Relaxed structures from a DFT study of interstitial O near the interface of orthorhombic HfO2(100) on amorphous SiO2

They can include metastable forms and reference structures, such as a clean host or a free molecule. Learned potentials proposed many of the starting structures, and made any amorphous part.

A periodic cell (Hf100O349Si74), relaxed in HSE06:
523
Lattice="11.312 11.2991 0 -11.2096 11.2991 0 0 0 25.829" pbc="T T T"
O -1.612 7.962 0
O -0.107 10.224 0.029
O -1.549 19.274 0.04
O -4.491 12.391 0.146
O -0.022 21.507 0.053
O 2.879 5.993 0.168
O -6.289 7.638 0.236
O 4.947 7.626 0.218
O 6.764 12.365 0.166
O 2.953 17.319 0.158
O 0.339 6.753 0.323
O 7.247 8.837 0.262
O -4.001 8.858 0.286
O -1.931 13.217 0.299
O 9.329 13.199 0.304
O 0.415 18.07 0.34
O -8.798 10.922 0.401
O 2.43 10.892 0.397
O -6.339 15.441 0.42
O 4.939 15.45 0.423
Hf 1.09 4.94 0.937
Hf -8.802 13.131 0.934
Hf -2.186 4.107 0.954
Hf 2.446 13.118 0.982
Hf -2.116 15.421 0.958
Hf 1.171 16.265 0.973
Hf -7.693 9.3 1.102
Hf 3.548 9.273 1.068
Hf -0.009 8.57 1.179
Hf 0.052 19.868 1.218
Hf 4.626 5.864 1.296
Hf -4.451 10.7 1.258
Hf 6.81 10.668 1.269
Hf 4.681 17.168 1.304
Hf -3.06 7.375 1.405
Hf -0.79 11.908 1.436
Hf 10.483 11.902 1.434
Hf -5.324 14.096 1.356
Hf 5.932 14.088 1.357
Hf -3.008 18.679 1.41
O -0.395 3.693 1.843
O -2.505 10.715 1.757
O 8.763 10.705 1.757
O -6.982 12.902 1.782
O 4.275 12.914 1.81
O -4.696 6.189 1.889
O 1.852 8.421 1.885
O -0.328 15.007 1.853
O -4.648 17.486 1.879
O 1.923 19.733 1.901
O 0.95 1.091 2.446
O 2.017 3.395 2.414
O -5.936 10.054 2.403
O 5.304 10.056 2.399
O -3.533 14.626 2.422
O 7.716 14.621 2.422
O -1.368 7.903 2.548
O 0.986 12.388 2.458
O 2.066 14.681 2.456
O -2.399 5.585 2.576
O 4.15 7.878 2.634
O -2.348 16.892 2.579
O 3.238 16.86 2.644
O -1.325 19.206 2.573
O 3.218 5.568 2.664
O -7.097 7.868 2.651
O -0.266 10.187 2.665
O -4.744 12.32 2.718
O 6.516 12.308 2.73
O -0.211 21.49 2.681
O 0.724 6.113 2.943
O -3.772 8.628 2.998
O 7.474 8.657 2.977
O -8.234 10.679 3.029
O 3.014 10.695 3.031
O -5.915 15.305 3.025
O 5.338 15.319 3.026
O 0.771 17.431 2.95
O -1.49 1.62 3.111
O -1.441 12.927 3.111
Hf 0.263 2.837 3.603
Hf -4.224 5.098 3.645
Hf 2.413 7.295 3.602
Hf -6.611 11.813 3.601
Hf 4.643 11.812 3.605
Hf 0.309 14.138 3.618
Hf -4.174 16.396 3.641
Hf 2.473 18.598 3.615
Hf -2.021 9.657 3.706
Hf 9.24 9.664 3.713
Hf 3.419 4.058 4.008
Hf -0.99 6.274 4.008
Hf -5.618 8.555 3.965
Hf 5.628 8.559 3.955
Hf -9.993 10.836 3.978
Hf 1.258 10.832 3.978
Hf -3.288 13.109 4.014
Hf 7.973 13.106 4.016
Hf 3.471 15.357 4.014
Hf -0.943 17.581 4.021
O -0.957 4.22 4.518
O -5.453 6.5 4.487
O 5.805 6.505 4.473
O 1.246 8.75 4.497
O -3.191 11.058 4.524
O 8.072 11.06 4.534
O -7.724 13.264 4.456
O 3.545 13.27 4.474
O -0.905 15.525 4.524
O 1.303 20.05 4.505
O 0.513 1.284 5.012
O -1.728 8.073 5.042
O -6.211 10.317 5.014
O 5.047 10.318 5.018
O 0.561 12.583 5.022
O -3.936 14.856 5.048
O 2.737 5.805 5.108
O 7.324 14.855 5.051
O 2.794 17.102 5.109
O -1.681 19.378 5.053
O 1.671 3.537 5.202
O -2.823 5.805 5.2
O -7.332 8.051 5.244
O 3.923 8.054 5.228
O -0.589 10.339 5.244
O 1.721 14.836 5.219
O -2.774 17.106 5.199
O -0.533 21.639 5.248
O -5.057 12.595 5.296
O 6.209 12.594 5.311
O 0.171 6.513 5.719
O -4.337 8.795 5.681
O 6.921 8.796 5.672
O -8.803 11.047 5.715
O 2.453 11.05 5.716
O -6.556 15.551 5.707
O 4.707 15.552 5.721
O 0.225 17.814 5.728
O -2.082 13.323 5.751
O 9.179 13.324 5.753
Hf 0.067 8.598 6.249
Hf -2.195 4.071 6.279
Hf 4.55 6.325 6.255
Hf -4.438 10.854 6.263
Hf 6.822 10.852 6.268
Hf -8.919 13.092 6.259
Hf 2.343 13.093 6.267
Hf -2.144 15.371 6.28
Hf 4.604 17.62 6.268
Hf 0.122 19.899 6.257
Hf 1.352 5.113 6.64
Hf -3.178 7.397 6.582
Hf -7.626 9.639 6.602
Hf 3.633 9.642 6.595
Hf -0.89 11.927 6.599
Hf 10.369 11.928 6.596
Hf -5.381 14.168 6.643
Hf -3.13 18.7 6.581
Hf 5.881 14.167 6.654
Hf 1.406 16.413 6.653
O -4.866 6.21 7.111
O 1.908 8.524 7.117
O -4.814 17.503 7.093
O 1.96 19.825 7.134
O -0.368 3.96 7.16
O -2.624 10.79 7.159
O 8.635 10.793 7.163
O -7.103 13.038 7.177
O 4.158 13.04 7.187
O -0.318 15.263 7.168
O 0.823 1.134 7.574
O -1.403 7.933 7.624
O -5.871 10.203 7.631
O 5.387 10.207 7.639
O 0.877 12.437 7.588
O -1.351 19.23 7.63
O 3.138 5.641 7.669
O -3.608 14.726 7.693
O 7.653 14.729 7.703
O 3.19 16.943 7.68
O -2.52 5.666 7.816
O -7.003 7.945 7.842
O 4.26 7.945 7.816
O -0.268 10.176 7.796
O -2.469 16.964 7.813
O -0.219 21.472 7.795
O 1.977 3.375 7.899
O -4.714 12.453 7.928
O 2.029 14.68 7.916
O 6.541 12.456 7.95
O 0.759 6.242 8.327
O -3.764 8.527 8.325
O 7.494 8.533 8.315
O 0.813 17.537 8.343
O -1.526 1.742 8.413
O -8.195 10.778 8.361
O 3.062 10.778 8.359
O -1.473 13.041 8.411
O -5.978 15.239 8.401
O 5.285 15.242 8.418
Hf 2.488 7.409 8.84
Hf 0.176 2.87 8.92
Hf -4.346 5.199 8.892
Hf -2.073 9.699 8.855
Hf 9.186 9.701 8.854
Hf -6.487 11.934 8.925
Hf 4.763 11.941 8.937
Hf 0.23 14.173 8.928
Hf -4.297 16.495 8.878
Hf 2.545 18.699 8.865
Hf -10.044 10.774 9.128
Hf 1.213 10.791 9.133
Hf -1.094 6.396 9.162
Hf -1.047 17.693 9.166
Hf 3.404 4.023 9.311
Hf -5.584 8.665 9.275
Hf 5.67 8.679 9.261
Hf -3.312 13.21 9.315
Hf 7.944 13.22 9.327
Hf 3.462 15.322 9.336
O 5.665 6.582 9.645
O 1.198 8.737 9.632
O 1.251 20.024 9.646
O -5.593 6.573 9.678
O -0.989 4.332 9.808
O -0.94 15.627 9.822
O -3.031 11.211 9.931
O 8.243 11.224 9.941
O -7.686 13.252 9.975
O 3.558 13.253 9.973
O 0.633 1.215 10.076
O 0.661 12.523 10.098
O 2.705 5.816 10.217
O -1.702 8.137 10.212
O -6.114 10.43 10.216
O 5.126 10.436 10.234
O 2.766 17.113 10.24
O -1.659 19.435 10.21
O -0.601 10.344 10.331
O -0.55 21.637 10.323
O -2.885 5.953 10.374
O -3.943 14.993 10.363
O 7.318 15.005 10.389
O -2.841 17.248 10.367
O -7.397 8.169 10.521
O 3.851 8.175 10.466
O 1.596 3.528 10.587
O -5.059 12.739 10.562
O 6.204 12.755 10.595
O 1.64 14.828 10.605
O -4.292 8.912 10.944
O 6.967 8.936 10.928
O 0 6.543 10.993
O -6.583 15.607 11.004
O 4.676 15.591 11.04
O 0.036 17.841 11.003
O -2.156 2.209 11.125
O -9.015 10.806 11.093
O 2.247 10.83 11.089
O -2.117 13.496 11.131
Hf 4.422 6.394 11.377
Hf 0.12 8.636 11.407
Hf 4.487 17.684 11.427
Hf 0.162 19.934 11.416
Hf -2.257 4.264 11.469
Hf -9.049 12.841 11.479
Hf 2.204 12.859 11.494
Hf -2.218 15.554 11.469
Hf -4.551 10.916 11.627
Hf 6.697 10.936 11.642
Hf 9.985 11.712 11.633
Hf -1.259 11.713 11.655
Hf 1.23 5.253 11.817
Hf -3.058 7.534 11.824
Hf 1.267 16.552 11.831
Hf -3.021 18.844 11.803
Hf -5.357 14.316 12.022
O -4.904 6.337 12.142
O 6.337 6.395 12.094
Hf 5.939 14.35 12.087
O 1.816 8.217 12.258
Hf -7.944 9.474 12.304
Hf 3.336 9.482 12.267
O 1.85 19.512 12.282
O -0.443 3.984 12.48
O -0.421 15.273 12.52
O 0.275 1.48 12.57
O -2.823 11.038 12.551
O 8.428 11.059 12.555
O 0.326 12.787 12.605
O 3.017 5.786 12.788
O 3.041 17.098 12.805
O -1.388 8.158 12.859
O -0.294 10.287 12.903
O -7.754 12.265 12.921
O 3.507 12.319 12.938
O -2.513 17.09 12.949
O -1.37 19.473 12.858
O -0.258 21.593 12.884
O -2.498 5.787 12.961
O -6.096 10.335 13.04
O 5.157 10.375 13.048
O 4.564 7.77 13.072
O -5.138 12.544 13.062
O 6.123 12.574 13.1
O -3.833 15.099 13.133
O 1.897 3.257 13.222
O -6.662 7.708 13.156
O 1.942 14.579 13.247
O 7.51 15.092 13.197
Si 0.283 2.866 13.372
Si 0.331 14.171 13.418
Si 6.034 7.259 13.5
O -3.988 8.239 13.526
O 7.245 8.269 13.514
O -6.688 14.682 13.519
Si -5.177 7.2 13.555
O 4.589 14.728 13.568
O 0.815 5.828 13.741
Si -6.426 11.792 13.73
O 0.837 17.14 13.736
Si 4.824 11.826 13.753
Si -0.931 9.252 13.99
Si -3.554 16.455 14.044
Si -0.931 20.588 13.977
Si -3.455 5.137 14.122
O 2.724 9.849 14.14
O -8.575 9.843 14.172
Si 3.165 3.486 14.338
Si 2.295 6.098 14.277
Si 2.307 17.418 14.293
Si 3.214 14.818 14.362
O -4.887 17.305 14.518
O -4.789 5.984 14.598
O -0.246 2.683 14.833
O 0.341 8.695 14.798
O 0.319 20.022 14.812
O -0.158 13.967 14.893
O 2.901 4.861 15.13
O 2.576 7.414 15.141
Si 1.914 8.897 15.138
O -2.047 9.585 15.111
O 9.137 9.688 15.053
O 2.933 16.193 15.148
O 2.552 18.729 15.173
Si 1.895 20.212 15.169
O -6.438 11.952 15.356
O 4.806 11.987 15.381
O -8.333 13.632 15.438
O -2.757 16.278 15.421
O -2.572 4.971 15.46
O 2.923 13.672 15.472
O -10.836 11.582 15.933
O 0.488 11.601 15.996
Si -0.201 1.765 16.158
Si -0.128 13.067 16.228
Si -7.086 13.109 16.317
O -1.985 18.716 16.315
O -1.737 7.331 16.425
Si 4.164 13.143 16.355
O -0.498 16.412 16.434
O -6.112 14.416 16.471
O 5.137 14.445 16.539
Si -2.14 20.315 16.538
Si -2.022 8.922 16.603
O -1.671 12.853 16.642
O 9.564 12.881 16.57
Si -1.977 17.129 16.55
Si -1.844 5.747 16.694
O 1.854 9.49 16.663
O 1.8 20.802 16.696
O -0.444 4.996 17.008
Si 0.635 10.437 17.136
Si 0.554 21.746 17.113
O 0.607 2.627 17.259
O 7.567 14.328 17.346
O -3.679 14.37 17.308
O -0.863 20.951 17.327
O -3.441 9.13 17.406
O 7.667 9.27 17.36
O -0.777 9.644 17.372
O 0.654 13.902 17.371
Si -5.152 14.869 17.689
O 0.108 16.485 17.728
O -7.513 12.685 17.828
Si 6.114 14.851 17.761
O 3.729 12.717 17.865
Si 8.79 13.443 17.862
Si -2.498 13.464 17.876
O -2.518 16.836 18.031
Si -0.152 3.8 18.074
O -2.606 5.532 18.086
O -5.079 16.45 18.057
O 6.176 16.419 18.179
Si 0.002 14.972 18.385
O 0.995 11.232 18.502
O -10.509 11.306 18.468
O -1.484 3.081 18.685
O 8.254 12.19 18.7
O -3.176 12.262 18.699
Si 7.007 8.919 18.825
O -1.462 14.369 18.75
Si -4.134 8.88 18.875
Si -3.837 17.1 18.909
Si -3.881 5.778 19.007
O 5.642 14.004 19.049
O -5.656 14.067 18.994
O 7.327 7.38 19.133
O 5.401 8.998 19.146
O -5.745 9.017 19.166
O 0.734 4.319 19.289
O -3.892 7.35 19.275
Si -6.947 13.15 19.293
Si 4.318 13.132 19.337
O 1.271 6.891 19.681
O 0.848 15.261 19.709
O 1.383 17.982 19.729
O -3.402 9.905 19.888
O 7.688 9.919 19.894
O 0.763 20.529 19.859
Si 0.398 22.084 19.943
Si 0.38 10.924 19.961
O -1.157 11.299 19.993
Si 8.517 11.291 20.005
Si -2.74 11.368 19.964
O 0.525 9.345 20.126
O -6.483 11.843 20.095
O 4.739 11.793 20.105
O 10.049 10.932 20.204
Si 1.191 5.417 20.345
O -7.911 13.957 20.333
O -3.722 5.058 20.438
O -8.107 8.54 20.388
O 3.065 8.707 20.432
O 3.416 13.952 20.423
O -3.742 16.391 20.351
Si 1.284 16.572 20.527
Si 1.656 19.38 20.502
Si 1.536 8.207 20.586
Si -6.516 8.719 20.584
Si 4.673 8.752 20.593
O 2.667 5.101 20.885
O -10.18 11.602 21.111
O 1.092 11.763 21.125
O 2.762 16.364 21.102
O -6.113 15.627 21.182
O 5.222 15.625 21.225
O -5.951 7.407 21.347
O 5.19 7.404 21.327
O -3.175 12.13 21.291
O 8.098 12.169 21.267
Si 3.579 3.888 21.385
Si 3.726 15.157 21.496
O 0.215 5.469 21.642
Si -4.605 15.912 21.629
O -6.197 9.894 21.657
O 5.085 9.885 21.68
Si -6.504 11.466 21.671
Si 4.759 11.453 21.69
Si 6.717 15.904 21.715
O 0.26 16.756 21.764
O 1.08 19.228 22.017
O 1.071 7.891 22.105
O -3.942 14.549 22.163
O -7.922 11.726 22.338
O 7.361 14.542 22.273
O 3.351 11.71 22.381
Si 7.333 12.945 22.415
Si -3.948 12.962 22.394
Si -9.499 11.899 22.529
O -5.442 12.361 22.495
O 5.831 12.363 22.483
Si 1.784 11.971 22.553
Si 0.461 6.564 22.818
O -4.69 17.046 22.787
Si 0.514 17.941 22.838
O -4.697 5.748 22.863
Si -5.728 7.002 22.898
Si 5.474 6.987 22.868
O 3.349 3.638 22.973
O 1.387 2.08 23.105
O 1.514 13.452 23.148
O 3.573 14.892 23.091
O 4.101 6.647 23.634
O 4.19 17.99 23.64
O -0.903 6.713 23.66
O -5.04 8.213 23.749
O 6.177 8.186 23.727
O -9.986 10.841 23.664
O 1.242 10.901 23.653
O -0.838 18.097 23.694
O -3.121 12.737 23.768
O 8.141 12.656 23.79
O 1.702 17.583 23.849
O 1.624 6.168 23.851
Si 2.495 2.816 24.083
Si 2.631 14.12 24.16
Si 2.835 6.919 24.641
Si 2.928 18.273 24.652
O -7.903 13.023 24.93
O 3.38 12.987 25.002
O 2.668 8.447 25.134
Si -5.368 8.676 25.242
Si 5.876 8.659 25.223
Si -10.095 11.049 25.243
Si 1.141 11.068 25.238
O 2.766 19.795 25.157
Si -1.115 6.414 25.253
Si -3.299 13.24 25.261
Si 7.96 13.2 25.27
Si -1.041 17.736 25.273
O 1.862 3.555 25.445
O -0.628 4.769 25.507
O 1.972 14.861 25.506
O -0.546 16.092 25.52
O -6.041 10.099 25.622
O 5.203 10.08 25.612
O -3.787 14.734 25.626
O 7.471 14.7 25.616
O 0.592 1.215 25.75
O -2.659 5.877 25.81
O 0.639 12.531 25.767
O -2.588 17.188 25.811
